Relaxed structures from a DFT study of Sn on Ga's site at the threading screw (c-type) dislocation in GaN (P63mc)

They can include metastable forms and reference structures, such as a clean host or a free molecule. Learned potentials proposed many of the starting structures, and made any amorphous part.

The defect in the dipole's cell (Ga335N336Sn, charge -1), relaxed in r2SCAN:
672
Lattice="17.5781 -19.2567 2.5678 20.6375 19.2567 -2.5087 0 0 10.3674" pbc="T T T"
N 15.417 13.235 -1.387
N 16.983 10.507 -1.337
N 23.312 10.568 -1.301
N 24.896 13.332 -1.288
N 20.142 10.549 -1.239
N 18.554 13.306 -1.182
N 21.723 13.325 -1.156
N 23.295 16.094 -0.985
Ga 13.75 8.683 -0.917
Ga 26.52 8.733 -0.888
N 20.127 16.084 -0.94
Ga 15.361 11.413 -0.795
Ga 15.345 5.94 -0.658
Ga 24.917 5.996 -0.68
Ga 16.948 8.685 -0.68
Ga 23.327 8.732 -0.666
Ga 24.924 11.479 -0.73
Ga 20.136 8.715 -0.595
Ga 18.537 11.454 -0.614
Ga 21.73 11.472 -0.593
Ga 16.936 14.2 -0.57
Ga 18.544 5.955 -0.508
Ga 21.733 5.977 -0.512
Ga 20.126 14.213 -0.454
Ga 23.32 14.223 -0.505
Ga 16.955 3.208 -0.327
Ga 20.146 3.221 -0.278
Ga 23.326 3.242 -0.347
N 4.245 3.237 -0.247
Ga 18.53 16.957 -0.228
Ga 21.706 16.966 -0.217
Ga 12.197 0.459 0.021
Ga 15.386 0.464 -0.008
Ga 18.572 0.468 0.003
Ga 21.745 0.481 0.009
Ga 24.895 0.509 -0.016
N 32.812 3.229 0.011
N 7.492 3.224 0.061
N 9.261 0.385 0.236
Ga 2.627 2.287 0.237
Ga 23.375 -2.265 0.374
Ga 5.823 2.284 0.357
Ga 34.451 2.267 0.393
Ga 13.826 -2.284 0.483
N 9.05 5.941 0.502
N 31.229 5.974 0.477
Ga 26.54 -2.263 0.589
Ga 31.246 2.254 0.648
N 29.567 3.219 0.642
N 10.619 8.692 0.692
N 29.656 8.738 0.736
Ga 24.984 -5.027 0.764
N 8.948 -3.144 0.778
N 10.737 3.206 0.809
N 7.43 -5.921 0.922
Ga 12.245 -5.022 0.91
Ga 10.634 -2.244 0.94
Ga 9.047 2.381 0.874
Ga 7.391 5.027 0.874
Ga 32.869 5.023 0.855
N 28.06 5.977 0.927
N 12.22 5.935 0.971
N 13.793 8.685 1.038
Ga 10.651 -7.768 1.143
Ga 8.985 7.772 1.147
N 26.483 8.74 1.068
Ga 28.132 -5.054 1.162
N 31.55 -3.324 1.168
N 15.394 11.426 1.159
N 24.897 11.501 1.226
N 5.813 -3.162 1.319
N 26.461 3.212 1.327
Ga 29.709 5.023 1.312
N 15.371 5.912 1.299
N 24.89 5.974 1.275
N 16.965 8.678 1.274
N 23.308 8.73 1.288
N 18.552 11.462 1.34
Ga 29.739 -7.813 1.437
Ga 9.063 -4.983 1.365
Sn 29.827 -2.025 1.362
N 13.799 3.13 1.438
Ga 10.581 5.018 1.391
N 18.551 5.929 1.447
N 21.725 5.952 1.443
N 20.136 8.707 1.358
N 21.722 11.484 1.36
N 16.975 14.224 1.387
Ga 7.477 -7.768 1.5
N 34.562 -3.177 1.527
Ga 12.163 7.779 1.535
Ga 28.113 7.808 1.545
N 20.136 14.238 1.501
N 23.307 14.255 1.45
N 16.971 3.161 1.63
N 23.321 3.192 1.61
Ga 13.756 10.528 1.646
Ga 31.362 -5.118 1.698
N 7.16 -0.371 1.667
N 28.206 0.422 1.746
N 20.15 3.178 1.678
Ga 26.521 10.57 1.717
N 18.55 16.995 1.726
N 21.713 17.003 1.737
Ga 5.875 -5.03 1.787
N 4.161 -0.39 1.811
Ga 28.083 2.333 1.835
Ga 26.519 5.077 1.812
Ga 15.347 7.775 1.84
Ga 24.925 7.821 1.848
Ga 15.371 13.247 1.849
Ga 7.396 -2.253 1.892
N 1.019 -0.408 1.862
N 32.85 -0.374 1.895
N 36.061 -0.409 1.935
N 15.414 0.391 1.948
N 24.965 0.425 1.947
Ga 13.751 5.021 1.868
Ga 16.952 10.519 1.897
Ga 23.33 10.565 1.929
Ga 24.926 13.321 1.94
N 12.251 0.286 1.976
N 18.588 0.416 1.959
N 21.772 0.426 1.967
Ga 18.545 7.786 1.999
Ga 21.736 7.807 2.002
Ga 20.137 10.547 1.991
Ga 18.537 13.288 2.046
Ga 12.229 2.215 2.054
Ga 16.95 5.037 2.097
Ga 23.335 5.065 2.081
Ga 21.729 13.305 2.074
Ga 4.247 -2.279 2.192
Ga 32.944 -2.312 2.163
N 2.617 2.351 2.193
Ga 20.146 5.049 2.162
Ga 23.318 16.058 2.243
N 15.396 -16.025 2.314
N 18.608 -16.023 2.256
N 17.018 -2.338 2.277
N 20.21 -2.327 2.258
N 23.415 -2.32 2.335
N 29.521 -0.033 2.286
Ga 8.804 0.341 2.312
Ga 15.381 2.284 2.317
Ga 24.932 2.322 2.275
N 5.802 2.378 2.306
Ga 20.124 16.043 2.291
N 13.838 -2.363 2.434
Ga 18.565 2.297 2.396
Ga 21.751 2.309 2.393
N 34.446 2.348 2.354
N 17.001 -13.288 2.507
N 20.211 -13.286 2.513
N 18.616 -5.071 2.482
N 21.816 -5.064 2.526
N 18.609 -10.548 2.607
N 17.013 -7.812 2.63
N 20.215 -7.808 2.614
N 15.421 -5.08 2.585
N 26.659 -2.322 2.571
Ga 2.595 0.461 2.595
Ga 5.713 0.472 2.588
N 31.255 2.517 2.644
N 13.792 -13.284 2.658
N 23.423 -13.295 2.692
N 15.405 -10.549 2.686
N 21.815 -10.549 2.682
N 23.416 -7.803 2.748
N 25.017 -5.05 2.722
Ga 17.008 -0.455 2.699
Ga 20.187 -0.446 2.699
Ga 23.377 -0.429 2.723
Ga 26.586 -0.404 2.73
Ga 34.462 0.441 2.702
Ga 37.646 0.454 2.676
Ga 31.351 0.638 2.729
Ga 17.009 -16.974 2.809
N 13.814 -7.813 2.797
Ga 13.847 -0.461 2.753
N 8.962 2.267 2.83
N 7.42 5.055 2.827
N 32.86 5.112 2.811
N 25.015 -10.559 2.913
N 12.2 -10.533 2.912
N 12.233 -5.089 2.862
N 10.68 -2.422 2.9
N 26.605 -7.808 3.028
Ga 18.621 -3.201 2.975
Ga 21.811 -3.189 3.008
Ga 4.198 3.21 2.979
Ga 15.414 -14.226 3.131
Ga 18.604 -14.222 3.063
Ga 21.79 -14.223 3.149
N 10.61 -7.767 3.1
N 28.212 -5.063 3.126
Ga 15.446 -3.21 3.067
Ga 10.717 -0.536 3.108
N 9.031 7.758 3.105
Ga 17.016 -11.471 3.239
Ga 20.202 -11.467 3.24
Ga 17.031 -5.96 3.203
Ga 20.215 -5.951 3.178
Ga 25.02 -3.161 3.17
Ga 32.894 3.235 3.242
Ga 15.432 -8.718 3.343
Ga 18.616 -8.712 3.256
Ga 21.801 -8.707 3.319
Ga 23.401 -5.94 3.299
N 9.01 -4.989 3.326
Ga 7.374 3.175 3.273
N 29.632 5.061 3.272
Ga 13.828 -11.467 3.39
Ga 23.383 -11.472 3.401
N 29.787 -7.814 3.395
Ga 13.855 -5.973 3.385
Ga 12.303 -3.24 3.366
N 10.626 4.964 3.352
Ga 24.977 -8.715 3.532
N 7.433 -7.749 3.457
N 29.955 -2.421 3.465
N 12.205 7.743 3.493
N 28.066 7.81 3.501
Ga 12.239 -8.703 3.572
Ga 26.567 -5.951 3.589
N 31.419 -5.106 3.647
N 13.793 10.518 3.601
Ga 10.649 -11.465 3.683
Ga 10.656 -5.932 3.728
N 5.843 -4.978 3.746
Ga 28.22 -3.218 3.672
Ga 8.978 5.92 3.726
Ga 31.291 5.957 3.701
N 26.486 10.573 3.673
N 27.955 2.302 3.79
N 13.796 4.979 3.825
N 26.455 5.066 3.766
N 15.378 7.756 3.795
N 24.892 7.816 3.802
N 16.968 10.528 3.849
N 15.383 13.292 3.798
Ga 9.063 -8.692 3.903
Ga 28.151 -8.722 3.862
N 7.428 -2.172 3.851
Ga 29.64 3.228 3.868
Ga 10.573 8.693 3.919
N 20.137 10.553 3.945
N 23.31 10.569 3.883
N 24.893 13.333 3.896
Ga 29.749 -5.978 4.025
Ga 9.079 -3.164 3.983
N 12.241 2.173 3.999
Ga 10.564 3.133 4.002
N 23.303 5.045 4.035
N 18.554 7.775 3.952
N 21.723 7.798 3.955
Ga 29.702 8.726 3.963
N 18.543 13.314 4.002
N 21.718 13.327 4.029
Ga 7.477 -5.928 4.149
N 33.001 -2.257 4.11
N 4.253 -2.232 4.148
N 16.967 5.007 4.052
N 20.14 5.026 4.115
Ga 29.732 -0.644 4.219
N 24.87 2.29 4.228
Ga 12.154 5.926 4.198
Ga 28.107 5.981 4.156
N 20.111 16.086 4.246
N 23.288 16.095 4.199
N 15.383 2.243 4.271
N 18.559 2.263 4.35
N 21.726 2.276 4.346
Ga 13.75 8.692 4.266
Ga 26.52 8.734 4.296
Ga 31.399 -3.301 4.377
Ga 15.345 11.448 4.386
Ga 5.893 -3.175 4.544
N 2.64 0.5 4.548
N 5.845 0.532 4.521
Ga 15.345 5.944 4.526
Ga 24.917 5.997 4.505
Ga 16.941 8.698 4.502
Ga 23.326 8.733 4.518
Ga 24.923 11.48 4.454
N 37.669 0.493 4.631
Ga 26.5 3.274 4.56
Ga 20.133 8.718 4.589
Ga 18.532 11.461 4.57
Ga 21.727 11.473 4.591
Ga 16.926 14.211 4.62
N 13.777 -0.51 4.709
N 16.978 -0.492 4.654
N 20.158 -0.483 4.653
N 23.311 -0.478 4.677
N 26.388 -0.481 4.694
N 31.336 0.468 4.662
N 34.494 0.488 4.657
Ga 13.743 3.195 4.66
Ga 18.542 5.96 4.676
Ga 21.732 5.98 4.672
Ga 20.12 14.215 4.731
Ga 23.317 14.224 4.679
N 17.005 -16.915 4.766
Ga 34.521 -3.228 4.758
Ga 23.325 3.246 4.838
N 18.602 -3.227 4.93
Ga 7.503 -0.405 4.905
Ga 27.971 0.539 4.936
N 4.245 3.237 4.937
Ga 16.954 3.21 4.857
Ga 20.145 3.223 4.906
N 18.604 -14.175 5.018
N 15.395 -3.231 5.023
N 21.807 -3.224 4.964
Ga 4.252 -0.45 5.044
Ga 18.504 16.96 4.954
Ga 21.696 16.966 4.967
N 15.407 -14.176 5.087
N 21.799 -14.17 5.103
N 20.215 -5.965 5.132
N 25.018 -3.221 5.131
Ga 1.049 -0.461 5.09
Ga 32.886 -0.491 5.103
N 10.463 -0.407 5.089
N 17.008 -11.44 5.193
N 20.209 -11.439 5.193
N 18.612 -8.703 5.209
N 17.009 -5.965 5.157
Ga 36.078 -0.473 5.16
Ga 12.197 0.46 5.205
Ga 15.386 0.465 5.176
Ga 18.57 0.468 5.187
Ga 21.74 0.483 5.195
Ga 24.878 0.516 5.173
N 7.491 3.224 5.245
N 32.821 3.23 5.201
N 13.81 -11.428 5.345
N 15.408 -8.699 5.297
N 21.816 -8.707 5.273
N 13.798 -5.959 5.341
N 23.422 -5.967 5.256
N 12.168 -3.204 5.329
N 23.409 -11.455 5.355
N 9.261 0.384 5.42
Ga 2.627 2.286 5.421
Ga 15.415 -16.059 5.54
Ga 18.598 -16.051 5.484
N 12.201 -8.694 5.529
N 25.015 -8.726 5.487
N 26.62 -5.97 5.545
Ga 17.011 -2.285 5.506
Ga 20.2 -2.279 5.485
Ga 5.823 2.283 5.54
N 10.609 -11.448 5.64
N 28.249 -3.184 5.631
Ga 23.39 -2.265 5.555
Ga 34.455 2.263 5.581
Ga 17.011 -13.301 5.736
Ga 20.193 -13.297 5.742
N 10.591 -5.93 5.688
Ga 18.616 -5.034 5.712
Ga 13.827 -2.283 5.666
N 9.05 5.939 5.685
N 31.232 5.975 5.66
Ga 18.609 -10.544 5.837
N 28.2 -8.739 5.819
Ga 20.208 -7.787 5.843
Ga 15.429 -5.037 5.815
Ga 21.805 -5.029 5.755
Ga 26.57 -2.238 5.777
Ga 31.259 2.239 5.833
N 29.59 3.221 5.817
Ga 13.84 -13.285 5.888
Ga 23.375 -13.306 5.918
Ga 15.428 -10.54 5.917
Ga 21.794 -10.544 5.911
N 9.02 -8.691 5.859
Ga 17.022 -7.789 5.861
N 10.619 8.689 5.875
N 29.656 8.737 5.92
Ga 13.835 -7.788 6.027
Ga 23.394 -7.787 5.976
N 29.797 -5.969 5.978
Ga 24.988 -5.019 5.951
N 8.947 -3.143 5.963
N 10.736 3.206 5.992
Ga 32.871 5.022 6.041
Ga 24.979 -10.559 6.14
Ga 12.24 -10.538 6.14
N 7.429 -5.92 6.106
Ga 12.245 -5.021 6.093
Ga 10.634 -2.243 6.123
Ga 9.047 2.38 6.057
Ga 7.39 5.026 6.057
N 28.065 5.972 6.111
N 12.22 5.934 6.155
N 13.793 8.683 6.221
Ga 10.651 -7.766 6.327
Ga 26.57 -7.79 6.252
Ga 28.155 -5.008 6.343
N 31.386 -3.171 6.309
Ga 8.984 7.77 6.33
N 26.484 8.737 6.252
N 15.394 11.426 6.338
N 24.898 11.5 6.409
Ga 9.062 -4.982 6.549
N 5.811 -3.162 6.503
N 26.49 3.187 6.514
Ga 29.714 5.021 6.494
N 15.372 5.911 6.482
N 24.898 5.964 6.459
N 16.965 8.678 6.456
N 20.137 8.707 6.542
N 23.31 8.726 6.472
N 18.552 11.464 6.523
N 21.723 11.483 6.544
Ga 29.74 -7.795 6.625
N 13.8 3.13 6.622
Ga 10.581 5.017 6.574
N 18.552 5.928 6.63
N 21.728 5.949 6.627
N 16.972 14.228 6.575
N 23.307 14.254 6.634
Ga 7.477 -7.767 6.683
N 34.512 -3.168 6.715
Ga 29.73 -2.186 6.692
Ga 12.163 7.777 6.718
Ga 28.114 7.805 6.728
N 20.135 14.238 6.684
N 16.973 3.16 6.814
N 23.333 3.185 6.795
Ga 13.757 10.525 6.828
Ga 31.324 -5.03 6.857
N 7.159 -0.372 6.85
N 28.27 0.361 6.923
N 20.154 3.177 6.861
Ga 26.521 10.569 6.901
N 18.544 16.997 6.905
N 21.711 17.003 6.92
Ga 5.874 -5.029 6.971
N 1.014 -0.408 7.045
N 4.158 -0.391 6.995
Ga 28.133 2.304 7.01
Ga 26.528 5.062 6.995
Ga 15.348 7.774 7.023
Ga 24.929 7.815 7.031
Ga 15.369 13.244 7.029
Ga 7.394 -2.253 7.076
N 32.838 -0.362 7.076
N 36.05 -0.407 7.118
N 29.561 -0.263 7.129
N 15.415 0.391 7.132
N 18.591 0.416 7.143
N 24.993 0.412 7.138
Ga 13.751 5.021 7.051
Ga 16.952 10.518 7.078
Ga 23.331 10.563 7.113
Ga 24.926 13.32 7.123
N 12.251 0.285 7.16
N 21.779 0.424 7.152
Ga 12.229 2.215 7.238
Ga 18.546 7.785 7.182
Ga 21.738 7.805 7.186
Ga 20.137 10.547 7.175
Ga 18.536 13.289 7.231
Ga 32.883 -2.283 7.338
Ga 16.951 5.036 7.281
Ga 20.147 5.048 7.346
Ga 23.339 5.06 7.266
Ga 21.729 13.304 7.257
N 18.608 -16.023 7.44
Ga 4.244 -2.279 7.376
N 20.209 -2.327 7.441
N 2.614 2.349 7.377
Ga 23.317 16.058 7.425
N 15.397 -16.026 7.497
N 17.018 -2.338 7.461
N 23.411 -2.325 7.513
Ga 8.803 0.34 7.496
Ga 15.382 2.284 7.501
Ga 24.948 2.311 7.46
N 34.436 2.343 7.54
N 5.8 2.376 7.49
Ga 20.12 16.044 7.472
N 13.838 -2.363 7.618
Ga 18.567 2.297 7.579
Ga 21.757 2.307 7.577
N 17.001 -13.288 7.691
N 20.21 -13.287 7.696
N 18.615 -5.071 7.666
N 21.814 -5.066 7.71
N 13.794 -13.283 7.845
N 18.608 -10.549 7.79
N 17.013 -7.811 7.814
N 20.213 -7.809 7.797
N 15.421 -5.08 7.768
N 26.639 -2.347 7.752
Ga 2.592 0.46 7.779
Ga 5.711 0.471 7.772
N 31.214 2.433 7.821
N 23.422 -13.297 7.875
N 21.814 -10.55 7.866
N 15.405 -10.548 7.871
N 23.413 -7.808 7.931
N 25.012 -5.061 7.907
Ga 13.847 -0.461 7.937
Ga 17.009 -0.455 7.883
Ga 20.19 -0.446 7.883
Ga 23.388 -0.433 7.906
Ga 26.619 -0.436 7.946
Ga 34.445 0.44 7.887
Ga 31.262 0.535 7.889
Ga 37.639 0.452 7.86
Ga 17.01 -16.974 7.994
N 13.814 -7.813 7.98
N 12.233 -5.089 8.046
N 8.961 2.265 8.014
N 7.418 5.052 8.01
N 32.845 5.082 7.996
N 25.013 -10.565 8.095
N 12.201 -10.532 8.096
N 10.68 -2.422 8.083
Ga 18.604 -14.223 8.247
N 26.598 -7.822 8.206
Ga 18.62 -3.201 8.159
Ga 21.808 -3.19 8.19
Ga 4.196 3.208 8.163
Ga 15.415 -14.227 8.315
Ga 21.789 -14.224 8.333
N 10.61 -7.767 8.284
N 28.2 -5.107 8.289
Ga 15.446 -3.21 8.25
Ga 10.717 -0.536 8.291
N 9.028 7.753 8.288
Ga 17.015 -11.471 8.423
Ga 20.201 -11.468 8.424
Ga 18.615 -8.713 8.439
Ga 17.031 -5.96 8.387
Ga 20.213 -5.952 8.362
Ga 25.003 -3.172 8.355
Ga 32.855 3.192 8.416
Ga 15.432 -8.718 8.527
Ga 21.798 -8.71 8.502
Ga 23.396 -5.946 8.484
N 9.01 -4.989 8.51
Ga 12.303 -3.24 8.549
Ga 7.373 3.173 8.457
N 10.625 4.961 8.536
N 29.632 5.051 8.456
Ga 13.828 -11.467 8.576
Ga 23.381 -11.475 8.584
N 7.433 -7.75 8.641
N 29.788 -7.819 8.581
Ga 13.855 -5.973 8.569
N 29.915 -2.513 8.598
Ga 24.973 -8.723 8.714
N 12.204 7.737 8.676
N 28.067 7.807 8.685
Ga 12.24 -8.702 8.756
Ga 26.561 -5.97 8.773
N 31.421 -5.106 8.807
Ga 28.182 -3.266 8.842
N 13.796 10.504 8.785
Ga 10.65 -11.464 8.867
Ga 10.655 -5.932 8.912
N 5.843 -4.978 8.929
N 26.454 5.062 8.948
Ga 8.977 5.916 8.91
Ga 31.288 5.949 8.886
N 26.487 10.571 8.856
Ga 28.15 -8.725 9.045
N 7.428 -2.172 9.034
N 27.945 2.289 8.959
N 13.796 4.977 9.009
N 15.38 7.75 8.979
N 24.893 7.814 8.985
Ga 9.063 -8.692 9.087
Ga 29.623 3.221 9.057
N 18.56 7.768 9.135
N 21.726 7.795 9.138
Ga 10.572 8.684 9.103
Ga 29.702 8.723 9.147
Ga 29.749 -5.98 9.202
Ga 9.079 -3.164 9.167
N 12.241 2.171 9.183
Ga 10.563 3.131 9.185
N 16.969 5.005 9.235
N 23.304 5.041 9.218
Ga 7.477 -5.928 9.332
N 4.252 -2.233 9.332
N 32.977 -2.249 9.29
N 20.142 5.023 9.299
Ga 28.105 5.978 9.339
N 24.87 2.283 9.411
Ga 12.153 5.921 9.382
Ga 29.816 -0.797 9.528
N 15.383 2.242 9.455
N 18.559 2.262 9.533
N 21.727 2.274 9.53
Ga 31.389 -3.321 9.578
Ga 5.893 -3.175 9.727
N 2.641 0.5 9.731
N 5.845 0.533 9.704
Ga 26.498 3.268 9.739
N 16.978 -0.492 9.837
N 20.16 -0.484 9.837
N 31.345 0.494 9.848
N 34.498 0.49 9.842
N 37.669 0.493 9.814
Ga 13.743 3.193 9.844
Ga 34.508 -3.221 9.938
N 13.777 -0.51 9.893
N 23.318 -0.48 9.858
N 26.424 -0.485 9.91
N 17 -16.917 9.951
N 18.598 -3.228 10.114
N 21.796 -3.225 10.147
Ga 7.503 -0.405 10.089
Ga 28.062 0.508 10.064
N 18.601 -14.176 10.202
N 15.393 -3.232 10.207
Ga 4.252 -0.45 10.228
N 15.402 -14.18 10.27
N 21.797 -14.172 10.286
N 17.007 -5.967 10.341
N 20.212 -5.966 10.316
N 24.983 -3.229 10.313
Ga 1.049 -0.461 10.273
Ga 32.884 -0.48 10.287
Ga 36.078 -0.473 10.342
N 10.463 -0.407 10.272
N 17.005 -11.443 10.377
N 20.206 -11.441 10.377
N 18.61 -8.705 10.393
N 23.415 -5.973 10.441
N 23.405 -11.46 10.538
N 13.804 -11.439 10.53
N 15.406 -8.703 10.481
N 21.813 -8.71 10.457
N 13.798 -5.961 10.525
N 12.168 -3.205 10.513
Ga 15.405 -16.062 10.724
Ga 18.594 -16.052 10.668
N 12.2 -8.697 10.713
N 25.005 -8.742 10.67
N 26.597 -6.012 10.73
Ga 17.009 -2.285 10.69
Ga 20.195 -2.28 10.669
N 10.608 -11.454 10.824
N 28.114 -3.308 10.767
Ga 17.007 -13.304 10.919
Ga 20.19 -13.298 10.925
N 10.591 -5.931 10.872
Ga 18.614 -5.035 10.896
Ga 21.801 -5.03 10.938
Ga 18.607 -10.545 11.02
N 28.195 -8.751 11.003
N 9.021 -8.693 11.043
Ga 17.02 -7.791 11.044
Ga 20.206 -7.789 11.027
Ga 15.429 -5.038 10.998
Ga 13.827 -13.302 11.069
Ga 23.372 -13.31 11.102
Ga 15.423 -10.546 11.1
Ga 21.792 -10.546 11.095
Ga 13.834 -7.79 11.211
Ga 23.391 -7.792 11.16
N 29.797 -5.989 11.163
Ga 24.974 -10.568 11.324
Ga 12.238 -10.542 11.323
Ga 26.558 -7.813 11.438
